Relaxed surfaces of Co2Mg3 (P4132)

Miller indices refer to the conventional cell with roughly a = 6.8 Å. A slab's termination, or an adsorbate's site, needn't be the most stable one. Unless it was free, the lattice is the bulk crystal's, which may come from another functional.

A (210) slab (32 Co and 48 Mg atoms, net moment 49.9 μB), relaxed in r2SCAN:
80
Lattice="6.7809 0 0 0 15.1625 0 0 0 26.1606" pbc="T T F"
Mg 6.065 11.577 7.022
Mg 3.674 0.121 7.145
Mg 1.376 2.526 7.189
Co 6.505 14.239 7.442
Mg 2.198 12.797 7.591
Mg 0.641 6.618 7.945
Mg 4.898 3.941 8.277
Co 5.443 9.148 8.289
Mg 1.685 9.508 8.315
Co 1.431 0.241 8.461
Co 4.13 11.074 8.537
Mg 4.072 6.815 8.627
Co 4.751 13.322 8.672
Mg 5.689 1.008 8.981
Co 2.187 4.701 9.213
Co 0.42 3.194 9.401
Mg 3.042 2.23 9.641
Co 2.992 14.4 9.837
Mg 6.312 10.879 9.961
Mg 0.313 13.641 9.999
Mg 6.304 5.545 10.272
Co 6.294 8.222 10.264
Mg 2.376 11.736 10.307
Mg 3.764 9.252 10.404
Mg 2.001 7.033 10.623
Co 3.833 4.775 10.859
Mg 0.879 1.012 11.031
Co 5.499 3.021 10.987
Mg 4.76 12.841 11.421
Co 1.284 9.626 11.628
Mg 4.326 0.609 11.745
Mg 1.396 3.697 11.672
Co 4.594 7.069 11.718
Co 2.216 13.762 12.093
Co 0.512 11.9 12.313
Mg 5.494 9.762 12.516
Mg 0.326 7.505 12.938
Mg 5.938 4.851 12.983
Co 2.904 8.451 12.954
Mg 3.072 11.278 13.059
Mg 6.462 14.498 13.101
Co 6.294 2.163 13.206
Mg 3.717 3.108 13.223
Mg 2.548 5.763 13.178
Mg 2.104 0.852 13.644
Co 3.903 13.877 13.847
Co 5.607 12.014 14.068
Co 1.204 3.545 14.442
Mg 0.935 10.004 14.415
Co 4.674 0.988 14.533
Mg 4.786 6.917 14.489
Mg 1.37 12.935 14.74
Mg 4.269 9.602 15.13
Co 2.109 7.593 15.174
Co 0.442 5.839 15.302
Mg 5.391 3.581 15.538
Mg 0.374 1.362 15.757
Co 2.903 2.392 15.897
Mg 2.914 5.069 15.888
Mg 5.766 14.04 15.854
Mg 3.703 12.135 16.161
Mg 2.922 14.897 16.199
Co 6.382 11.377 16.324
Mg 6.433 8.384 16.519
Co 3.81 7.42 16.76
Co 5.578 5.913 16.948
Mg 2.299 9.606 17.18
Mg 0.681 3.799 17.534
Co 1.36 12.454 17.489
Co 0.74 14.702 17.623
Co 4.821 10.373 17.7
Mg 5.076 1.106 17.845
Co 2.052 1.466 17.871
Mg 1.508 6.673 17.884
Mg 4.031 3.996 18.216
Mg 5.589 12.98 18.57
Co 3.114 11.537 18.718
Mg 4.766 8.087 18.972
Mg 0.283 10.493 19.015
Mg 2.675 14.199 19.139

A (110) slab (24 Co and 36 Mg atoms, net moment 38.2 μB), relaxed in r2SCAN:
60
Lattice="6.7809 0 0 0 9.5896 0 0 0 28.7044" pbc="T T F"
Mg 1.741 8.95 7.208
Mg 4.165 3.482 7.569
Mg 4.895 0.514 7.951
Mg 3.624 6.532 7.976
Co 6.334 5.509 8.589
Co 2.237 1.655 8.667
Mg 6.518 2.7 9.001
Mg 1.992 4.419 9.042
Co 0.468 0.085 9.232
Co 1.273 7.143 9.181
Mg 5.487 7.64 9.803
Mg 3.062 9.142 9.894
Co 4.607 4.823 10.014
Co 3.945 2.321 10.064
Co 2.927 6.505 10.75
Co 5.566 0.683 10.762
Mg 0.357 5.626 11.148
Mg 1.396 1.557 11.202
Mg 0.862 8.373 11.568
Mg 5.957 3.14 11.873
Mg 2.591 4.05 11.882
Mg 4.289 8.384 12.395
Mg 3.759 1.566 12.809
Mg 4.798 5.621 12.784
Co 6.332 0.676 13.18
Co 2.21 6.504 13.155
Co 1.259 2.411 13.816
Co 0.516 4.787 13.809
Mg 6.478 7.569 14.031
Mg 2.075 9.194 14.016
Mg 5.465 2.793 14.688
Mg 3.088 4.418 14.674
Co 3.907 7.2 14.896
Co 4.649 9.576 14.888
Co 2.941 1.722 15.525
Co 5.6 5.483 15.55
Mg 0.368 0.831 15.895
Mg 1.408 6.367 15.92
Mg 0.898 3.603 16.31
Mg 5.981 7.937 16.822
Mg 2.567 8.847 16.831
Mg 4.252 3.614 17.136
Mg 4.786 0.84 17.503
Mg 3.748 6.361 17.556
Co 2.175 1.715 17.942
Co 6.318 5.482 17.955
Co 0.555 0.077 18.64
Co 1.217 7.164 18.69
Mg 6.453 2.845 18.81
Mg 2.096 4.347 18.902
Co 3.858 2.312 19.472
Co 4.663 4.844 19.524
Mg 5.382 7.568 19.663
Mg 3.127 9.287 19.703
Co 5.628 0.743 20.037
Co 2.943 6.478 20.116
Mg 0.234 5.455 20.728
Mg 1.505 1.884 20.753
Mg 0.774 8.505 21.136
Mg 5.131 3.037 21.497

A (100) slab (16 Co and 24 Mg atoms, net moment 24.9 μB), relaxed in r2SCAN:
40
Lattice="6.7809 0 0 0 6.7809 0 0 0 27.2345" pbc="T T F"
Mg 4.177 1.888 7.141
Mg 2.071 3.699 7.591
Co 3.069 6.286 7.649
Mg 0.219 6.233 7.831
Co 4.457 4.535 8.378
Mg 6.501 2.485 8.781
Co 2.191 1.212 9.025
Mg 4.783 0.292 9.505
Co 3.83 2.839 9.773
Mg 2.301 5.389 9.901
Mg 6.079 4.763 10.493
Co 0.466 0.509 10.752
Mg 1.378 2.999 11.14
Co 5.594 2.155 11.446
Mg 3.051 0.765 11.632
Mg 3.751 4.288 12.165
Co 1.226 5.533 12.436
Mg 5.46 6.45 12.777
Co 6.334 3.886 13.134
Mg 0.868 1.345 13.366
Mg 4.258 2.045 13.869
Co 2.944 6.286 14.1
Mg 2.069 3.721 14.458
Co 4.616 4.638 14.798
Mg 0.361 5.883 15.07
Mg 6.442 2.625 15.603
Co 2.204 1.236 15.789
Mg 4.769 0.391 16.095
Co 3.857 2.882 16.482
Mg 2.688 5.409 16.741
Mg 5.691 4.783 17.333
Co 0.439 0.552 17.462
Mg 1.393 3.099 17.73
Co 5.582 2.179 18.21
Mg 3.11 0.905 18.453
Co 1.066 5.636 18.856
Mg 3.609 3.938 19.404
Co 6.46 3.885 19.586
Mg 5.461 6.472 19.644
Mg 0.787 1.503 20.094

A (310) slab (40 Co and 60 Mg atoms, net moment 62.1 μB), relaxed in r2SCAN:
100
Lattice="6.7809 0 0 0 21.443 0 0 0 24.8989" pbc="T T F"
Mg 6.024 10.925 7.303
Co 1.314 21.426 7.455
Mg 4.883 3.055 7.606
Mg 0.578 5.785 7.576
Mg 6.456 15.832 7.688
Mg 5.325 21.308 7.721
Mg 3.805 14.253 8.009
Mg 0.408 18.908 8.076
Co 5.456 8.211 8.224
Mg 2.007 11.992 8.156
Mg 2.457 16.955 8.188
Mg 4.069 5.855 8.307
Co 0.413 1.961 8.431
Mg 1.553 8.566 8.385
Co 6.41 13.256 8.412
Co 2.771 19.953 8.537
Co 3.998 9.987 8.608
Co 2.118 3.697 8.656
Mg 3.05 1.267 8.836
Co 4.607 12.093 9.375
Co 1.347 14.588 9.362
Mg 4.82 17.983 9.528
Mg 6.331 4.343 9.727
Mg 0.655 21.157 9.879
Co 5.524 1.752 10.079
Co 6.238 7.052 10.078
Mg 6.223 9.8 10.119
Co 3.823 3.564 10.237
Mg 5.496 14.806 10.229
Co 0.539 16.895 10.248
Mg 1.962 5.85 10.266
Mg 3.737 8.049 10.337
Co 2.174 18.679 10.424
Mg 2.421 10.555 10.635
Co 2.957 13.28 10.603
Mg 4.306 20.732 10.55
Mg 0.345 12.435 10.742
Mg 1.304 2.297 10.863
Mg 3.097 16.158 10.93
Co 4.573 5.709 11.318
Co 1.237 8.291 11.576
Mg 6.415 19.225 11.608
Mg 4.773 11.466 12.032
Mg 0.926 14.77 12.122
Co 5.585 16.723 12.109
Co 6.251 0.58 12.197
Co 3.908 18.536 12.227
Mg 3.675 1.543 12.292
Mg 5.882 3.311 12.327
Mg 2.059 20.66 12.365
Mg 5.45 8.288 12.533
Mg 2.491 4.194 12.572
Mg 0.285 5.962 12.607
Co 2.861 6.925 12.702
Co 0.518 10.412 12.672
Co 2.194 12.225 12.79
Mg 4.317 14.179 12.777
Mg 1.383 17.482 12.867
Mg 3.024 9.723 13.291
Co 4.627 20.658 13.323
Co 1.182 1.797 13.581
Mg 4.695 5.208 14.036
Mg 6.488 12.79 13.969
Mg 3.736 16.513 14.156
Mg 0.915 8.216 14.348
Co 6.347 15.668 14.296
Mg 5.811 18.393 14.263
Co 5.565 10.269 14.474
Mg 5.353 1.655 14.632
Mg 0.347 20.899 14.562
Co 0.432 3.941 14.662
Co 3.929 12.053 14.651
Mg 2.106 14.142 14.669
Co 2.847 0.453 14.821
Co 2.134 5.753 14.819
Mg 2.833 19.148 14.78
Mg 4.045 7.791 15.02
Mg 2.94 3.162 15.172
Mg 1.429 10.965 15.371
Co 4.737 14.36 15.536
Co 1.217 16.855 15.523
Mg 6.441 6.238 16.063
Co 5.508 3.808 16.243
Co 0.607 18.961 16.291
Co 6.161 8.995 16.362
Co 3.803 5.544 16.468
Co 3.019 15.692 16.487
Mg 4.943 20.382 16.514
Mg 0.679 1.65 16.592
Mg 5.848 11.993 16.711
Mg 5.397 16.956 16.743
Co 2.066 20.737 16.675
Mg 3.799 10.04 16.823
Mg 0.414 14.695 16.89
Mg 1.935 7.64 17.178
Mg 3.065 13.116 17.211
Mg 3.968 1.72 17.323
Mg 1.492 4.45 17.293
Co 4.704 7.522 17.444
Mg 2.634 18.023 17.596

A (211) slab (32 Co and 48 Mg atoms, net moment 50.6 μB), relaxed in r2SCAN:
80
Lattice="9.5896 0 0 0 11.7448 0 0 0 25.2925" pbc="T T F"
Mg 7.314 3.432 7.029
Mg 7.992 9.895 7.113
Mg 1.166 10.879 7.412
Mg 5.025 7.75 7.724
Co 9.08 1.354 7.757
Mg 4.171 10.533 8.007
Mg 0.691 6.454 8.06
Co 9.56 3.693 8.221
Mg 6.495 0.627 8.382
Co 7.871 7.554 8.432
Co 2.223 4.035 8.741
Co 2.348 8.701 8.744
Mg 3.815 1.761 8.794
Mg 5.253 4.43 9.026
Co 7.891 5.195 9.02
Co 0.022 9.052 9.116
Co 8.872 11.442 9.441
Mg 6.664 9.709 9.575
Mg 1.188 1.83 9.673
Mg 7.953 2.49 9.849
Mg 3.16 6.351 9.794
Mg 2.11 10.926 10.059
Mg 5.982 6.979 10.27
Co 4.053 9.015 10.302
Mg 0.36 4.434 10.617
Co 4.803 11.526 10.597
Mg 8.853 6.952 10.799
Co 3.059 3.596 10.872
Co 7.15 0.158 11.193
Mg 5.457 2.484 11.166
Co 7.209 4.753 11.26
Mg 1.661 8.351 11.361
Co 3.062 1.273 11.649
Mg 8.694 9.656 11.713
Co 4.804 5.164 11.837
Mg 0.392 0.421 12.042
Co 4.135 7.526 12.228
Mg 5.948 9.702 12.333
Mg 2.103 5.737 12.402
Mg 3.194 10.352 12.605
Mg 7.988 2.372 12.688
Mg 6.898 6.987 12.891
Mg 1.154 3.022 12.96
Co 8.929 5.198 13.064
Mg 5.187 0.557 13.25
Co 0.01 7.56 13.456
Mg 3.899 3.068 13.58
Co 7.856 11.451 13.643
Mg 6.456 4.373 13.932
Co 2.415 7.971 14.032
Co 2.356 0.821 14.099
Mg 0.662 10.24 14.126
Co 7.854 9.127 14.42
Mg 4.059 5.771 14.493
Co 0.008 1.197 14.695
Mg 5.155 8.29 14.675
Co 8.848 3.708 14.99
Mg 1.187 5.745 15.023
Mg 6.905 1.797 15.234
Mg 3.158 10.233 15.444
Mg 7.955 6.373 15.498
Mg 5.982 10.894 15.619
Mg 1.869 3.015 15.717
Co 4.077 1.282 15.851
Co 4.817 3.672 16.177
Co 3.096 7.529 16.272
Mg 0.458 8.294 16.266
Co 7.143 4.022 16.549
Mg 8.61 10.963 16.498
Co 7.018 8.688 16.552
Mg 1.701 0.351 16.91
Co 3.076 5.17 16.861
Co 4.765 9.03 17.072
Mg 5.485 6.269 17.232
Mg 8.966 2.191 17.286
Co 4.285 11.369 17.535
Mg 0.23 4.973 17.568
Mg 5.961 1.845 17.88
Mg 3.197 2.828 18.179
Mg 2.519 9.292 18.263
